Relaxed structures from a DFT study of the ligand transfer F* + Al(C2H5)3 → C2H5* + AlF(C2H5)2, which hands C2H5 to a top Zn atom (originally bonded to 4 F and 1 O) on fluorinated wurtzite ZnO(10-10), with 11.9 F per nm²

They can include metastable forms and reference structures, such as a clean host or a free molecule. Learned potentials proposed many of the starting structures, and made any amorphous part.

A slab (1 Al, 6 C, 32 F, 15 H, 48 O and 64 Zn atoms), relaxed in r2SCAN+rVV10 with the first 72 atoms held:
166
Lattice="12.232 0 0 -5.4269 10.9622 0 0 0 30" pbc="T T F"
F 7.604 2.604 6
F 3.189 5.344 6
F -1.225 8.085 6
F 6.592 10.825 6
F 5.708 0.108 6.566
F 1.293 2.848 6.566
F 9.11 5.589 6.566
F 4.696 8.329 6.566
Zn 0.763 1.065 7.164
Zn 8.58 3.806 7.164
Zn 4.166 6.546 7.164
Zn -0.249 9.287 7.164
Zn 6.806 1.475 7.353
Zn 2.391 4.216 7.353
Zn -2.023 6.957 7.353
Zn 5.794 9.697 7.353
O 2.419 0.333 7.753
O 10.237 3.073 7.753
O 5.822 5.814 7.753
O 1.407 8.554 7.753
F 8.484 0.379 7.923
F 4.069 3.119 7.923
F -0.345 5.86 7.923
F 7.472 8.6 7.923
O 11.643 0.29 8.563
Zn 10.093 1.431 8.645
O 7.228 3.031 8.563
Zn 5.678 4.171 8.645
O 2.813 5.771 8.563
Zn 1.264 6.912 8.645
O -1.601 8.512 8.563
Zn -3.151 9.652 8.645
Zn 3.641 1.34 8.679
Zn -0.774 4.081 8.679
Zn 7.043 6.822 8.679
Zn 2.629 9.562 8.679
F 5.519 0.695 8.988
F 1.105 3.436 8.988
F 8.922 6.176 8.988
F 4.507 8.917 8.988
Zn 12.2 0.006 10.413
Zn 7.785 2.747 10.413
Zn 3.371 5.487 10.413
Zn -1.044 8.228 10.413
O 9.46 1.704 10.505
O 5.045 4.444 10.505
O 0.63 7.185 10.505
O -3.784 9.925 10.505
O 3.331 1.725 10.573
O -1.083 4.466 10.573
O 6.734 7.206 10.573
O 2.319 9.947 10.573
Zn 6.114 0.017 10.766
Zn 1.699 2.757 10.766
Zn -2.716 5.498 10.766
Zn 5.102 8.238 10.766
Zn 9.171 0.023 11.44
Zn 10.832 2.724 11.447
Zn 4.756 2.763 11.44
Zn 0.342 5.504 11.44
Zn 6.417 5.465 11.447
Zn -4.073 8.244 11.44
Zn 2.002 8.205 11.447
Zn -2.412 10.946 11.447
O 0.27 1.677 11.48
O 6.446 1.766 11.519
O 8.087 4.417 11.48
O 2.031 4.507 11.519
O -2.384 7.247 11.519
O 3.673 7.158 11.48
O -0.742 9.898 11.48
O 5.433 9.988 11.519
O 2.494 0.297 13.349
O 8.66 0.384 13.319
Zn 0.801 1.313 13.339
O 10.295 3.022 13.346
O 4.269 3.134 13.324
Zn 8.607 4.054 13.343
O -0.155 5.867 13.316
Zn 4.213 6.807 13.34
O 1.468 8.512 13.345
O 7.655 8.614 13.309
Zn -0.209 9.556 13.341
Zn 6.983 1.414 13.377
Zn 2.586 4.148 13.37
O 5.888 5.76 13.358
Zn -1.833 6.885 13.361
Zn 5.979 9.639 13.369
Zn -0.481 4.095 14.015
Zn 7.316 6.861 14.036
Zn 3.916 1.39 14.073
Zn 2.907 9.592 14.052
O 5.552 0.338 14.224
O 1.151 3.064 14.19
O 8.955 5.823 14.186
O 4.552 8.564 14.2
O 2.868 5.813 14.331
O -1.575 8.559 14.314
O 11.693 0.325 14.356
Zn 10.007 1.353 14.426
O 7.262 3.073 14.354
Zn 1.194 6.84 14.406
Zn -3.253 9.597 14.415
Zn 5.582 4.105 14.475
F -1.088 4.768 15.8
F 6.753 7.532 15.839
F 3.341 2.065 15.863
F 2.28 10.137 15.869
Zn 1.459 2.68 16.085
Zn 9.249 5.432 16.058
Zn 4.88 8.195 16.089
Zn -0.968 8.286 16.146
Zn 0.415 10.937 16.114
Zn 0.108 0.057 16.211
Zn 7.891 2.759 16.204
Zn 3.516 5.54 16.191
O 9.442 1.608 16.279
O 0.603 7.157 16.272
O -3.766 9.869 16.287
O 5.056 4.405 16.355
F 1.803 4.534 16.699
F 6.273 1.73 16.876
F -2.522 7.187 16.873
F 5.306 9.946 16.919
O 3.588 7.239 16.981
O 0.231 1.725 17.062
O 8.145 4.398 17.079
O -0.7 9.864 17.112
Zn 0.17 5.551 17.329
Zn 9.062 0.087 17.51
Zn 1.953 8.063 17.465
Zn 8.043 8.295 17.467
Zn 10.8 2.448 17.647
Zn 4.6 2.871 17.618
Zn 6.492 5.123 17.69
Zn -2.38 10.581 17.675
F 3.61 1.363 18.277
F -0.861 4.237 18.251
F 6.988 6.912 18.265
F 2.525 9.708 18.317
F 9.878 1.234 18.842
H 3.468 4.484 18.827
F 1.157 6.618 18.787
F -3.342 9.367 18.837
F 5.782 3.772 18.865
H 1.99 3.484 19.031
H 4.455 7.278 19.242
C 2.71 4.124 19.554
Al 1.871 5.785 20.301
C 4.527 7.089 20.318
H 3.864 2.455 20.448
H 5.011 6.114 20.436
H -1.109 6.893 20.374
C 3.358 3.38 20.73
H 5.217 7.835 20.725
H -0.301 4.563 20.923
H 2.713 8.127 20.892
C 3.149 7.124 20.992
H 4.095 4.007 21.237
C 0.202 5.439 21.344
C -0.73 6.648 21.371
H 2.595 3.11 21.465
H -0.233 7.542 21.754
H -1.607 6.475 22.005
H 3.262 6.972 22.072
H 0.521 5.17 22.358

A slab (1 Al, 6 C, 32 F, 15 H, 48 O and 64 Zn atoms), relaxed in r2SCAN+rVV10 with the first 72 atoms held:
166
Lattice="12.232 0 0 -5.4269 10.9622 0 0 0 30" pbc="T T F"
F 7.604 2.604 6
F 3.189 5.344 6
F -1.225 8.085 6
F 6.592 10.825 6
F 5.708 0.108 6.566
F 1.293 2.848 6.566
F 9.11 5.589 6.566
F 4.696 8.329 6.566
Zn 0.763 1.065 7.164
Zn 8.58 3.806 7.164
Zn 4.166 6.546 7.164
Zn -0.249 9.287 7.164
Zn 6.806 1.475 7.353
Zn 2.391 4.216 7.353
Zn -2.023 6.957 7.353
Zn 5.794 9.697 7.353
O 2.419 0.333 7.753
O 10.237 3.073 7.753
O 5.822 5.814 7.753
O 1.407 8.554 7.753
F 8.484 0.379 7.923
F 4.069 3.119 7.923
F -0.345 5.86 7.923
F 7.472 8.6 7.923
O 11.643 0.29 8.563
Zn 10.093 1.431 8.645
O 7.228 3.031 8.563
Zn 5.678 4.171 8.645
O 2.813 5.771 8.563
Zn 1.264 6.912 8.645
O -1.601 8.512 8.563
Zn -3.151 9.652 8.645
Zn 3.641 1.34 8.679
Zn -0.774 4.081 8.679
Zn 7.043 6.822 8.679
Zn 2.629 9.562 8.679
F 5.519 0.695 8.988
F 1.105 3.436 8.988
F 8.922 6.176 8.988
F 4.507 8.917 8.988
Zn 12.2 0.006 10.413
Zn 7.785 2.747 10.413
Zn 3.371 5.487 10.413
Zn -1.044 8.228 10.413
O 9.46 1.704 10.505
O 5.045 4.444 10.505
O 0.63 7.185 10.505
O -3.784 9.925 10.505
O 3.331 1.725 10.573
O -1.083 4.466 10.573
O 6.734 7.206 10.573
O 2.319 9.947 10.573
Zn 6.114 0.017 10.766
Zn 1.699 2.757 10.766
Zn -2.716 5.498 10.766
Zn 5.102 8.238 10.766
Zn 9.171 0.023 11.44
Zn 10.832 2.724 11.447
Zn 4.756 2.763 11.44
Zn 0.342 5.504 11.44
Zn 6.417 5.465 11.447
Zn -4.073 8.244 11.44
Zn 2.002 8.205 11.447
Zn -2.412 10.946 11.447
O 0.27 1.677 11.48
O 6.446 1.766 11.519
O 8.087 4.417 11.48
O 2.031 4.507 11.519
O -2.384 7.247 11.519
O 3.673 7.158 11.48
O -0.742 9.898 11.48
O 5.433 9.988 11.519
O 2.487 0.295 13.348
O 8.665 0.383 13.32
Zn 0.801 1.325 13.343
O 10.301 3.026 13.35
O 4.258 3.133 13.315
Zn 8.614 4.056 13.339
O 5.884 5.77 13.349
O -0.161 5.867 13.317
Zn 4.202 6.805 13.342
O 1.472 8.513 13.347
O 7.658 8.612 13.312
Zn -0.208 9.553 13.339
Zn 6.991 1.412 13.371
Zn 2.578 4.152 13.372
Zn -1.844 6.885 13.369
Zn 5.98 9.631 13.369
Zn 3.918 1.382 14.05
Zn -0.492 4.108 14.04
Zn 7.317 6.86 14.043
Zn 2.911 9.592 14.051
O 5.557 0.342 14.218
O 1.147 3.078 14.218
O 8.95 5.813 14.2
O 4.551 8.557 14.213
O 11.689 0.327 14.344
O 2.852 5.815 14.347
O -1.558 8.553 14.326
Zn 10.009 1.356 14.422
O 7.272 3.068 14.353
Zn 5.593 4.105 14.429
Zn 1.176 6.848 14.407
Zn -3.239 9.588 14.418
F 3.35 2.048 15.849
F -1.096 4.807 15.823
F 6.744 7.513 15.845
F 2.279 10.15 15.868
Zn 1.464 2.69 16.106
Zn 9.223 5.433 16.085
Zn 4.874 8.178 16.1
Zn 0.414 10.93 16.102
Zn 0.109 0.038 16.186
Zn 7.91 2.781 16.2
Zn 3.516 5.539 16.189
Zn -0.967 8.285 16.176
O 9.45 1.62 16.279
O 5.055 4.393 16.291
O 0.615 7.151 16.288
O -3.767 9.866 16.279
F -2.579 7.224 16.81
F 6.3 1.719 16.905
F 1.876 4.49 16.863
F 5.294 9.946 16.903
O 3.631 7.204 17.049
O 0.263 1.688 17.067
O 8.085 4.417 17.104
O -0.756 9.909 17.09
Zn 0.196 5.549 17.368
Zn 9.056 0.086 17.49
Zn 4.633 2.834 17.497
Zn 1.984 8.033 17.487
Zn 8.032 8.316 17.492
Zn 10.833 2.394 17.655
Zn 6.425 5.154 17.68
Zn -2.418 10.648 17.682
F -0.801 4.169 18.238
F 3.549 1.46 18.285
F 6.943 6.941 18.28
F 2.541 9.697 18.308
F 9.869 1.212 18.843
F 5.452 3.953 18.849
F 1.083 6.729 18.83
F -3.441 9.484 18.846
H -1.612 7.78 19.211
H -1.779 5.996 19.278
H 0.201 9.859 19.489
H 1.304 3.893 19.609
C -1.608 6.904 19.875
H 2.724 4.851 20.03
C 1.879 4.294 20.449
Al 0.296 6.819 20.531
H 8.545 7.098 20.535
C 0.089 9.812 20.576
H -0.984 9.758 20.783
H 2.3 3.433 20.976
C -2.676 7.042 20.951
H 1.92 8.716 20.992
H 0.443 10.771 20.972
C 0.841 8.628 21.177
C 1.006 5.174 21.361
H -2.531 7.949 21.542
H -2.661 6.191 21.637
H 0.184 4.569 21.761
H 1.594 5.465 22.242
H 0.723 8.608 22.268

A slab (1 Al, 6 C, 32 F, 15 H, 48 O and 64 Zn atoms, net moment 0.3 μB), relaxed in r2SCAN+rVV10 with the first 72 atoms held:
166
Lattice="12.232 0 0 -5.4269 10.9622 0 0 0 30" pbc="T T F"
F 7.604 2.604 6
F 3.189 5.344 6
F -1.225 8.085 6
F 6.592 10.825 6
F 5.708 0.108 6.566
F 1.293 2.848 6.566
F 9.11 5.589 6.566
F 4.696 8.329 6.566
Zn 0.763 1.065 7.164
Zn 8.58 3.806 7.164
Zn 4.166 6.546 7.164
Zn -0.249 9.287 7.164
Zn 6.806 1.475 7.353
Zn 2.391 4.216 7.353
Zn -2.023 6.957 7.353
Zn 5.794 9.697 7.353
O 2.419 0.333 7.753
O 10.237 3.073 7.753
O 5.822 5.814 7.753
O 1.407 8.554 7.753
F 8.484 0.379 7.923
F 4.069 3.119 7.923
F -0.345 5.86 7.923
F 7.472 8.6 7.923
O 11.643 0.29 8.563
Zn 10.093 1.431 8.645
O 7.228 3.031 8.563
Zn 5.678 4.171 8.645
O 2.813 5.771 8.563
Zn 1.264 6.912 8.645
O -1.601 8.512 8.563
Zn -3.151 9.652 8.645
Zn 3.641 1.34 8.679
Zn -0.774 4.081 8.679
Zn 7.043 6.822 8.679
Zn 2.629 9.562 8.679
F 5.519 0.695 8.988
F 1.105 3.436 8.988
F 8.922 6.176 8.988
F 4.507 8.917 8.988
Zn 12.2 0.006 10.413
Zn 7.785 2.747 10.413
Zn 3.371 5.487 10.413
Zn -1.044 8.228 10.413
O 9.46 1.704 10.505
O 5.045 4.444 10.505
O 0.63 7.185 10.505
O -3.784 9.925 10.505
O 3.331 1.725 10.573
O -1.083 4.466 10.573
O 6.734 7.206 10.573
O 2.319 9.947 10.573
Zn 6.114 0.017 10.766
Zn 1.699 2.757 10.766
Zn -2.716 5.498 10.766
Zn 5.102 8.238 10.766
Zn 9.171 0.023 11.44
Zn 10.832 2.724 11.447
Zn 4.756 2.763 11.44
Zn 0.342 5.504 11.44
Zn 6.417 5.465 11.447
Zn -4.073 8.244 11.44
Zn 2.002 8.205 11.447
Zn -2.412 10.946 11.447
O 0.27 1.677 11.48
O 6.446 1.766 11.519
O 8.087 4.417 11.48
O 2.031 4.507 11.519
O -2.384 7.247 11.519
O 3.673 7.158 11.48
O -0.742 9.898 11.48
O 5.433 9.988 11.519
O 8.666 0.378 13.328
Zn 0.803 1.323 13.34
O 4.263 3.132 13.32
Zn 8.615 4.058 13.338
O -0.163 5.864 13.318
Zn 4.209 6.806 13.338
O 1.47 8.513 13.345
O 7.659 8.612 13.318
Zn -0.209 9.552 13.336
O 2.49 0.295 13.353
Zn 6.993 1.413 13.368
O 10.298 3.021 13.353
Zn 2.585 4.152 13.367
O 5.889 5.77 13.353
Zn -1.845 6.884 13.365
Zn 5.98 9.633 13.367
Zn 3.923 1.381 14.049
Zn -0.488 4.099 14.028
Zn 7.318 6.861 14.046
Zn 2.914 9.586 14.049
O 5.563 0.338 14.222
O 1.154 3.077 14.217
O 8.953 5.815 14.212
O 4.557 8.555 14.221
O -1.564 8.553 14.328
O 11.697 0.324 14.355
Zn 10.014 1.35 14.423
O 7.275 3.067 14.357
Zn 5.596 4.106 14.43
O 2.863 5.812 14.352
Zn 1.187 6.842 14.386
Zn -3.243 9.592 14.419
F -1.09 4.776 15.826
F 3.36 2.043 15.862
F 6.754 7.509 15.863
F 2.269 10.076 15.887
Zn 1.472 2.687 16.097
Zn 9.229 5.426 16.087
Zn 4.877 8.181 16.105
Zn 0.421 10.92 16.097
Zn 0.115 0.044 16.197
Zn 7.914 2.772 16.196
Zn 3.527 5.548 16.194
Zn -0.96 8.278 16.161
O 9.453 1.608 16.287
O 5.064 4.394 16.3
O 0.629 7.147 16.27
O -3.758 9.862 16.296
F 6.308 1.706 16.911
F 1.889 4.486 16.876
F -2.529 7.191 16.873
F 5.308 9.941 16.929
O 0.262 1.702 17.069
O 8.109 4.399 17.119
O 3.628 7.213 17.063
O -0.72 9.881 17.108
Zn 0.21 5.545 17.324
Zn 1.982 8.08 17.433
Zn 9.078 0.092 17.512
Zn 4.639 2.822 17.491
Zn 8.045 8.296 17.482
Zn 10.835 2.424 17.646
Zn 6.441 5.133 17.679
Zn -2.391 10.622 17.68
F 3.572 1.433 18.293
F -0.798 4.209 18.256
F 6.982 6.913 18.299
F 2.555 9.71 18.334
F 0.995 6.795 18.831
F 9.89 1.24 18.855
F 5.464 3.932 18.853
F -3.362 9.408 18.852
H -1.698 7.644 19.395
H 0.143 9.84 19.48
H 1.371 3.91 19.586
H -1.781 5.851 19.623
H 2.787 4.93 19.855
C -1.637 6.82 20.117
C 2.009 4.347 20.36
Al 0.365 6.811 20.557
C -0.004 9.805 20.562
H -1.079 9.718 20.741
H 2.514 3.513 20.857
H 8.623 7.044 20.973
H 1.85 8.769 21.031
H 0.307 10.78 20.956
C 0.769 8.662 21.202
C 1.193 5.208 21.341
C -2.56 7.023 21.293
H 0.433 4.581 21.823
H -2.371 7.973 21.798
H -2.467 6.22 22.028
H 1.846 5.536 22.16
H 0.619 8.634 22.288

A slab (1 Al, 6 C, 32 F, 15 H, 48 O and 64 Zn atoms), relaxed in r2SCAN+rVV10 with the first 72 atoms held:
166
Lattice="12.232 0 0 -5.4269 10.9622 0 0 0 30" pbc="T T F"
F 7.604 2.604 6
F 3.189 5.344 6
F -1.225 8.085 6
F 6.592 10.825 6
F 5.708 0.108 6.566
F 1.293 2.848 6.566
F 9.11 5.589 6.566
F 4.696 8.329 6.566
Zn 0.763 1.065 7.164
Zn 8.58 3.806 7.164
Zn 4.166 6.546 7.164
Zn -0.249 9.287 7.164
Zn 6.806 1.475 7.353
Zn 2.391 4.216 7.353
Zn -2.023 6.957 7.353
Zn 5.794 9.697 7.353
O 2.419 0.333 7.753
O 10.237 3.073 7.753
O 5.822 5.814 7.753
O 1.407 8.554 7.753
F 8.484 0.379 7.923
F 4.069 3.119 7.923
F -0.345 5.86 7.923
F 7.472 8.6 7.923
O 11.643 0.29 8.563
Zn 10.093 1.431 8.645
O 7.228 3.031 8.563
Zn 5.678 4.171 8.645
O 2.813 5.771 8.563
Zn 1.264 6.912 8.645
O -1.601 8.512 8.563
Zn -3.151 9.652 8.645
Zn 3.641 1.34 8.679
Zn -0.774 4.081 8.679
Zn 7.043 6.822 8.679
Zn 2.629 9.562 8.679
F 5.519 0.695 8.988
F 1.105 3.436 8.988
F 8.922 6.176 8.988
F 4.507 8.917 8.988
Zn 12.2 0.006 10.413
Zn 7.785 2.747 10.413
Zn 3.371 5.487 10.413
Zn -1.044 8.228 10.413
O 9.46 1.704 10.505
O 5.045 4.444 10.505
O 0.63 7.185 10.505
O -3.784 9.925 10.505
O 3.331 1.725 10.573
O -1.083 4.466 10.573
O 6.734 7.206 10.573
O 2.319 9.947 10.573
Zn 6.114 0.017 10.766
Zn 1.699 2.757 10.766
Zn -2.716 5.498 10.766
Zn 5.102 8.238 10.766
Zn 9.171 0.023 11.44
Zn 10.832 2.724 11.447
Zn 4.756 2.763 11.44
Zn 0.342 5.504 11.44
Zn 6.417 5.465 11.447
Zn -4.073 8.244 11.44
Zn 2.002 8.205 11.447
Zn -2.412 10.946 11.447
O 0.27 1.677 11.48
O 6.446 1.766 11.519
O 8.087 4.417 11.48
O 2.031 4.507 11.519
O -2.384 7.247 11.519
O 3.673 7.158 11.48
O -0.742 9.898 11.48
O 5.433 9.988 11.519
O 8.678 0.39 13.319
Zn 0.81 1.328 13.34
O 4.256 3.13 13.31
Zn 8.623 4.076 13.343
O 5.898 5.776 13.349
O -0.169 5.866 13.317
Zn 4.204 6.789 13.336
O 1.465 8.504 13.344
O 7.67 8.608 13.328
Zn -0.222 9.536 13.344
O 2.485 0.278 13.36
Zn 6.995 1.4 13.361
O 10.297 3.028 13.352
Zn 2.585 4.161 13.365
Zn -1.849 6.893 13.378
Zn 5.99 9.625 13.365
Zn 3.917 1.375 14.037
Zn 2.921 9.579 14.011
Zn -0.493 4.11 14.051
Zn 7.317 6.867 14.084
O 5.555 0.338 14.192
O 1.156 3.088 14.186
O 8.955 5.819 14.232
O 4.552 8.543 14.179
O 11.693 0.329 14.32
O 7.255 3.075 14.313
O -1.57 8.554 14.35
Zn 10.024 1.358 14.423
Zn 5.579 4.115 14.416
O 2.866 5.807 14.359
Zn 1.179 6.834 14.423
Zn -3.249 9.584 14.474
F 3.359 2.054 15.84
F 2.319 10.25 15.795
F -1.103 4.684 15.866
F 6.725 7.514 15.883
Zn 1.494 2.734 16.077
Zn 7.864 2.789 16.138
Zn 9.255 5.457 16.124
Zn 4.851 8.158 16.069
Zn 0.428 10.91 16.069
Zn 0.117 0.055 16.172
Zn 3.516 5.547 16.216
Zn -0.939 8.252 16.198
O 9.431 1.661 16.306
O 5.071 4.398 16.289
O 0.611 7.102 16.273
O -3.784 9.873 16.356
F 5.197 10.011 16.686
F 6.301 1.71 16.874
O 0.17 1.773 16.908
F 1.905 4.476 16.923
F -2.539 7.212 16.89
O 8.155 4.357 17.109
O 3.617 7.223 17.054
O -0.711 9.895 17.075
Zn 9.007 0.061 17.357
Zn 10.79 2.573 17.476
Zn 4.642 2.826 17.469
Zn 0.222 5.575 17.497
Zn 1.956 7.939 17.643
Zn 8.022 8.343 17.633
Zn 6.478 5.083 17.67
Zn -2.355 10.629 17.693
F 2.464 9.76 18.243
F 3.581 1.454 18.275
F -0.89 4.229 18.312
F 7.13 6.783 18.296
H 6.285 9.361 18.571
F 10.141 1.017 18.818
F 5.492 3.897 18.84
F 1.029 6.724 18.836
F -3.112 9.327 18.891
H 1.113 1.048 19.088
H 4.03 8.64 19.561
H 5.214 7.345 19.735
C 6.09 9.368 19.669
H 0.458 2.46 19.888
C 0.659 1.391 20.034
C 4.982 8.372 20.022
H 7.031 9.066 20.144
Al 11.234 0.313 20.175
H 2.61 1.671 20.994
H 4.814 8.378 21.102
C 1.646 1.188 21.185
H 1.852 0.128 21.359
H 9.132 0.038 21.568
C 10.083 0.534 21.795
H 9.869 1.599 21.93
H 1.259 1.604 22.118
H 5.525 9.838 22.921
C 5.299 10.901 23.043
H 11.663 0.439 23.298
H 10.073 0.024 23.919

A slab (2 C, 31 F, 5 H, 48 O and 64 Zn atoms), relaxed in r2SCAN+rVV10 with the first 72 atoms held:
150
Lattice="12.232 0 0 -5.4269 10.9622 0 0 0 30" pbc="T T F"
F 7.604 2.604 6
F 3.189 5.344 6
F -1.225 8.085 6
F 6.592 10.825 6
F 5.708 0.108 6.566
F 1.293 2.848 6.566
F 9.11 5.589 6.566
F 4.696 8.329 6.566
Zn 0.763 1.065 7.164
Zn 8.58 3.806 7.164
Zn 4.166 6.546 7.164
Zn -0.249 9.287 7.164
Zn 6.806 1.475 7.353
Zn 2.391 4.216 7.353
Zn -2.023 6.957 7.353
Zn 5.794 9.697 7.353
O 2.419 0.333 7.753
O 10.237 3.073 7.753
O 5.822 5.814 7.753
O 1.407 8.554 7.753
F 8.484 0.379 7.923
F 4.069 3.119 7.923
F -0.345 5.86 7.923
F 7.472 8.6 7.923
O 11.643 0.29 8.563
Zn 10.093 1.431 8.645
O 7.228 3.031 8.563
Zn 5.678 4.171 8.645
O 2.813 5.771 8.563
Zn 1.264 6.912 8.645
O -1.601 8.512 8.563
Zn -3.151 9.652 8.645
Zn 3.641 1.34 8.679
Zn -0.774 4.081 8.679
Zn 7.043 6.822 8.679
Zn 2.629 9.562 8.679
F 5.519 0.695 8.988
F 1.105 3.436 8.988
F 8.922 6.176 8.988
F 4.507 8.917 8.988
Zn 12.2 0.006 10.413
Zn 7.785 2.747 10.413
Zn 3.371 5.487 10.413
Zn -1.044 8.228 10.413
O 9.46 1.704 10.505
O 5.045 4.444 10.505
O 0.63 7.185 10.505
O -3.784 9.925 10.505
O 3.331 1.725 10.573
O -1.083 4.466 10.573
O 6.734 7.206 10.573
O 2.319 9.947 10.573
Zn 6.114 0.017 10.766
Zn 1.699 2.757 10.766
Zn -2.716 5.498 10.766
Zn 5.102 8.238 10.766
Zn 9.171 0.023 11.44
Zn 10.832 2.724 11.447
Zn 4.756 2.763 11.44
Zn 0.342 5.504 11.44
Zn 6.417 5.465 11.447
Zn -4.073 8.244 11.44
Zn 2.002 8.205 11.447
Zn -2.412 10.946 11.447
O 0.27 1.677 11.48
O 6.446 1.766 11.519
O 8.087 4.417 11.48
O 2.031 4.507 11.519
O -2.384 7.247 11.519
O 3.673 7.158 11.48
O -0.742 9.898 11.48
O 5.433 9.988 11.519
O 2.489 0.304 13.344
O 8.629 0.354 13.302
O 10.278 3.011 13.313
O 4.249 3.14 13.305
Zn 8.615 4.066 13.345
O -0.181 5.831 13.349
O 5.896 5.795 13.341
Zn 4.206 6.822 13.349
O 1.455 8.483 13.338
O 7.677 8.618 13.311
Zn -0.208 9.546 13.347
Zn 0.812 1.351 13.353
Zn 6.98 1.415 13.374
Zn 2.572 4.167 13.377
Zn -1.835 6.897 13.375
Zn 6.002 9.643 13.365
Zn 7.34 6.863 14.045
Zn 3.919 1.39 14.054
Zn -0.534 4.084 14.088
Zn 2.888 9.567 14.058
O 5.551 0.34 14.211
O 1.141 3.104 14.216
O 8.972 5.814 14.224
O 4.561 8.582 14.189
O 11.688 0.347 14.329
O 7.242 3.09 14.32
O 2.865 5.825 14.343
O -1.556 8.555 14.348
Zn 9.986 1.337 14.36
Zn 5.568 4.132 14.417
Zn 1.171 6.826 14.449
Zn -3.227 9.602 14.431
F 3.334 2.079 15.83
F 6.777 7.568 15.826
F -1.369 4.223 15.907
F 2.231 10.061 15.863
Zn 1.478 2.834 16.132
Zn 9.236 5.433 16.115
Zn 4.912 8.26 16.082
Zn 0.427 10.923 16.1
Zn 0.127 0.126 16.181
O 9.346 1.595 16.178
Zn 7.84 2.806 16.175
Zn 3.509 5.607 16.213
Zn -0.905 8.269 16.201
O 5.049 4.431 16.269
O 0.641 7.126 16.301
O -3.784 9.915 16.279
F -2.556 7.214 16.841
F 6.242 1.744 16.871
F 5.326 10.022 16.901
O 0.212 1.812 17
F 2.005 4.513 16.968
O 3.683 7.284 17.024
O 8.057 4.419 17.106
O -0.768 9.923 17.072
Zn 10.74 2.53 17.352
Zn 9.092 0.173 17.512
Zn 4.577 2.867 17.458
Zn 8.033 8.33 17.459
Zn 2.069 8.101 17.598
Zn 6.394 5.166 17.671
Zn 0.227 5.809 17.722
Zn -2.415 10.656 17.668
F 6.947 6.949 18.247
F 3.485 1.491 18.258
F 2.597 9.841 18.341
H -1.723 4.103 18.435
F 9.895 1.445 18.736
F 5.4 3.965 18.825
F -3.362 9.416 18.824
C -0.853 4.652 18.876
F 1.172 7.082 18.916
H 0.587 3.024 19.214
H -1.407 5.368 19.497
C 0.009 3.759 19.777
H 0.721 4.375 20.329
H -0.6 3.215 20.503

A molecule (1 Al, 4 C, 1 F and 10 H atoms), relaxed in r2SCAN+rVV10:
16
pbc="F F F"
F 1.728 0.797 0.227
Al 0.223 0.124 0.051
C -0.159 -1.451 1.134
C 1.016 -1.978 1.969
H -0.543 -2.241 0.477
H -1.009 -1.215 1.788
H 1.395 -1.217 2.653
H 1.856 -2.273 1.337
H 0.738 -2.849 2.567
C -0.978 1.001 -1.208
C -0.383 2.201 -1.957
H -1.881 1.307 -0.663
H -1.342 0.25 -1.922
H -0.046 2.976 -1.267
H -1.104 2.658 -2.639
H 0.488 1.912 -2.548
